Relaxed crystal structures

Y2ZnGe (Amm2), relaxed in r2SCAN:
{"group": "Amm2", "cell": {"a": 4.091, "b": 4.186, "c": 10.883}, "sites": [["Y", "2a", 0, 0, 0.14], ["Y", "2b", 0.5, 0, 0.8574], ["Ge", "2a", 0, 0, 0.4241], ["Zn", "2b", 0.5, 0, 0.5714]]}

La2ZnGe (Amm2), relaxed in r2SCAN:
{"group": "Amm2", "cell": {"a": 4.264, "b": 4.491, "c": 11.467}, "sites": [["La", "2a", 0, 0, 0.139], ["La", "2b", 0.5, 0, 0.856], ["Ge", "2a", 0, 0, 0.4259], ["Zn", "2b", 0.5, 0, 0.5626]]}

Y2ZnGe (I-4m2), relaxed in BEEF-vdW:
{"group": "I-4m2", "cell": {"a": 4.17, "c": 21.755}, "sites": [["Y", "4f", 0, 0.5, 0.0548], ["Y", "4e", 0, 0, 0.3047], ["Ge", "4f", 0, 0.5, 0.9155], ["Zn", "4e", 0, 0, 0.1621]]}

Y2ZnGe (Cmcm), relaxed in r2SCAN:
{"group": "Cmcm", "cell": {"a": 8.689, "b": 7.312, "c": 5.538}, "sites": [["Y", "8g", 0.3122, 0.151, 0.25], ["Zn", "4a", 0, 0, 0], ["Ge", "4c", 0, 0.3106, 0.25]]}

Y2ZnGe (Pmc21), relaxed in r2SCAN:
{"group": "Pmc2_1", "cell": {"a": 4.097, "b": 5.808, "c": 7.817}, "sites": [["Y", "2a", 0, 0.8697, 0.18], ["Y", "2b", 0.5, 0.6238, 0.8218], ["Ge", "2a", 0, 0.3758, 0.0361], ["Zn", "2b", 0.5, 0.118, 0.9641]]}

Sc2ZnGe (Amm2), relaxed in r2SCAN:
{"group": "Amm2", "cell": {"a": 3.893, "b": 3.915, "c": 10.176}, "sites": [["Sc", "2a", 0, 0, 0.14], ["Sc", "2b", 0.5, 0, 0.8584], ["Ge", "2a", 0, 0, 0.4196], ["Zn", "2b", 0.5, 0, 0.5782]]}

Ca2ZnGe (Amm2), relaxed in r2SCAN:
{"group": "Amm2", "cell": {"a": 4.239, "b": 4.411, "c": 10.935}, "sites": [["Ca", "2a", 0, 0, 0.143], ["Ca", "2b", 0.5, 0, 0.8616], ["Ge", "2a", 0, 0, 0.434], ["Zn", "2b", 0.5, 0, 0.5614]]}

Ca2ZnGe (P21/m), relaxed in BEEF-vdW:
{"group": "P2_1/m", "cell": {"a": 8.119, "b": 4.428, "c": 6.121, "beta": 109.74}, "sites": [["Ca", "2e", 0.926, 0.25, 0.707], ["Ca", "2e", 0.4304, 0.25, 0.7202], ["Ge", "2e", 0.7881, 0.25, 0.1477], ["Zn", "2e", 0.2822, 0.25, 0.1413]]}

Y2ZnGe (P21/m), relaxed in BEEF-vdW:
{"group": "P2_1/m", "cell": {"a": 8.476, "b": 4.115, "c": 5.84, "beta": 111.49}, "sites": [["Y", "2e", 0.932, 0.25, 0.7192], ["Y", "2e", 0.4266, 0.25, 0.7181], ["Ge", "2e", 0.7896, 0.25, 0.1555], ["Zn", "2e", 0.2899, 0.25, 0.1559]]}

LaZnGe2 (Cmcm), relaxed in r2SCAN:
{"group": "Cmcm", "cell": {"a": 4.474, "b": 16.884, "c": 4.558}, "sites": [["La", "4c", 0, 0.1048, 0.25], ["Zn", "4c", 0, 0.3232, 0.25], ["Ge", "4c", 0, 0.4678, 0.25], ["Ge", "4c", 0, 0.7495, 0.25]]}

Ca2ZnGe (Fm-3m), relaxed in r2SCAN:
{"group": "Fm-3m", "cell": {"a": 7.246}, "sites": [["Ge", "4a", 0, 0, 0], ["Ca", "8c", 0.25, 0.25, 0.25], ["Zn", "4b", 0.5, 0.5, 0.5]]}

Ca2ZnGe (Pmn21), relaxed in r2SCAN:
{"group": "Pmn2_1", "cell": {"a": 4.275, "b": 7.841, "c": 6.037}, "sites": [["Ca", "2a", 0, 0.9248, 0.12], ["Ca", "2a", 0, 0.4329, 0.3583], ["Ge", "2a", 0, 0.7829, 0.6178], ["Zn", "2a", 0, 0.2729, 0.8732]]}
